Relaxed structures: MgPt6Pd

One point defect at a time was put into MgPt6Pd: Pd-on-Mg antisite; Pd vacancy; Pt vacancy. The perfect cell has 32 atoms. Its lattice was held, and the atoms relaxed.

MgPt6Pd (Fm-3m), relaxed in PBEsol:
{"group": "Fm-3m", "cell": {"a": 7.813}, "sites": [["Mg", "4a", 0, 0, 0], ["Pd", "4b", 0, 0, 0.5], ["Pt", "24d", 0, 0.25, 0.25]]}

MgPt6Pd (Fm-3m), relaxed in r2SCAN+SOC:
{"group": "Fm-3m", "cell": {"a": 7.855}, "sites": [["Mg", "4a", 0, 0, 0], ["Pd", "4b", 0, 0, 0.5], ["Pt", "24d", 0, 0.25, 0.25]]}

A neutral Pd-on-Mg antisite in MgPt6Pd (Fm-3m), 32-atom cell, relaxed in r2SCAN:
{"group": "Pm-3m", "cell": {"a": 7.856}, "sites": [["Mg", "3c", 0, 0.5, 0.5], ["Pd", "1a", 0, 0, 0], ["Pd", "1b", 0.5, 0.5, 0.5], ["Pd", "3d", 0, 0, 0.5], ["Pt", "12i", 0, 0.251, 0.251], ["Pt", "12j", 0.2502, 0.2502, 0.5]]}

A neutral Pd-on-Mg antisite in MgPt6Pd (Fm-3m), 32-atom cell, relaxed in PBEsol:
{"group": "Pm-3m", "cell": {"a": 7.813}, "sites": [["Mg", "3c", 0, 0.5, 0.5], ["Pd", "1a", 0, 0, 0], ["Pd", "1b", 0.5, 0.5, 0.5], ["Pd", "3d", 0, 0, 0.5], ["Pt", "12i", 0, 0.2505, 0.2505], ["Pt", "12j", 0.2501, 0.2501, 0.5]]}

A neutral Pd-on-Mg antisite in MgPt6Pd (Fm-3m), 32-atom cell, relaxed in r2SCAN+SOC:
{"group": "Pm-3m", "cell": {"a": 7.855}, "sites": [["Mg", "3c", 0, 0.5, 0.5], ["Pd", "1a", 0, 0, 0], ["Pd", "1b", 0.5, 0.5, 0.5], ["Pd", "3d", 0, 0, 0.5], ["Pt", "12i", 0, 0.2508, 0.2508], ["Pt", "12j", 0.2502, 0.2502, 0.5]]}

A neutral Pd vacancy in MgPt6Pd (Fm-3m), 32-atom cell, relaxed in r2SCAN:
{"group": "Pm-3m", "cell": {"a": 7.856}, "sites": [["Mg", "1a", 0, 0, 0], ["Mg", "3c", 0, 0.5, 0.5], ["Pd", "3d", 0, 0, 0.5], ["Pt", "12i", 0, 0.252, 0.252], ["Pt", "12j", 0.2552, 0.2552, 0.5]]}

A neutral Pd vacancy in MgPt6Pd (Fm-3m), 32-atom cell, relaxed in PBEsol:
{"group": "Pm-3m", "cell": {"a": 7.813}, "sites": [["Mg", "1a", 0, 0, 0], ["Mg", "3c", 0, 0.5, 0.5], ["Pd", "3d", 0, 0, 0.5], ["Pt", "12i", 0, 0.252, 0.252], ["Pt", "12j", 0.2549, 0.2549, 0.5]]}

A neutral Pd vacancy in MgPt6Pd (Fm-3m), 32-atom cell, relaxed in r2SCAN+SOC:
{"group": "Pm-3m", "cell": {"a": 7.855}, "sites": [["Mg", "1a", 0, 0, 0], ["Mg", "3c", 0, 0.5, 0.5], ["Pd", "3d", 0, 0, 0.5], ["Pt", "12i", 0, 0.252, 0.252], ["Pt", "12j", 0.2551, 0.2551, 0.5]]}

A neutral Pt vacancy in MgPt6Pd (Fm-3m), 32-atom cell, relaxed in r2SCAN:
{"group": "Cmmm", "cell": {"a": 11.111, "b": 11.111, "c": 7.856}, "sites": [["Mg", "4g", 0.2396, 0, 0], ["Mg", "4j", 0, 0.252, 0.5], ["Pd", "4h", 0.2492, 0.5, 0.5], ["Pd", "4i", 0, 0.2411, 0], ["Pt", "2b", 0, 0.5, 0], ["Pt", "2c", 0, 0.5, 0.5], ["Pt", "2d", 0, 0, 0.5], ["Pt", "4e", 0.25, 0.25, 0], ["Pt", "4f", 0.25, 0.25, 0.5], ["Pt", "16r", 0.123, 0.1232, 0.2505], ["Pt", "16r", 0.1253, 0.3742, 0.247]]}

A neutral Pt vacancy in MgPt6Pd (Fm-3m), 32-atom cell, relaxed in PBEsol:
{"group": "Cmmm", "cell": {"a": 11.05, "b": 11.05, "c": 7.813}, "sites": [["Mg", "4g", 0.2392, 0, 0], ["Mg", "4j", 0, 0.252, 0.5], ["Pd", "4h", 0.2493, 0.5, 0.5], ["Pd", "4i", 0, 0.2419, 0], ["Pt", "2b", 0, 0.5, 0], ["Pt", "2c", 0, 0.5, 0.5], ["Pt", "2d", 0, 0, 0.5], ["Pt", "4e", 0.25, 0.25, 0], ["Pt", "4f", 0.25, 0.25, 0.5], ["Pt", "16r", 0.123, 0.1235, 0.2507], ["Pt", "16r", 0.1253, 0.3745, 0.2471]]}

A neutral Pt vacancy in MgPt6Pd (Fm-3m), 32-atom cell, relaxed in r2SCAN+SOC:
{"group": "Cmmm", "cell": {"a": 11.108, "b": 11.108, "c": 7.855}, "sites": [["Mg", "4g", 0.2399, 0, 0], ["Mg", "4j", 0, 0.252, 0.5], ["Pd", "4h", 0.2493, 0.5, 0.5], ["Pd", "4i", 0, 0.2409, 0], ["Pt", "2b", 0, 0.5, 0], ["Pt", "2c", 0, 0.5, 0.5], ["Pt", "2d", 0, 0, 0.5], ["Pt", "4e", 0.25, 0.25, 0], ["Pt", "4f", 0.25, 0.25, 0.5], ["Pt", "16r", 0.1231, 0.1232, 0.2505], ["Pt", "16r", 0.1252, 0.3743, 0.247]]}
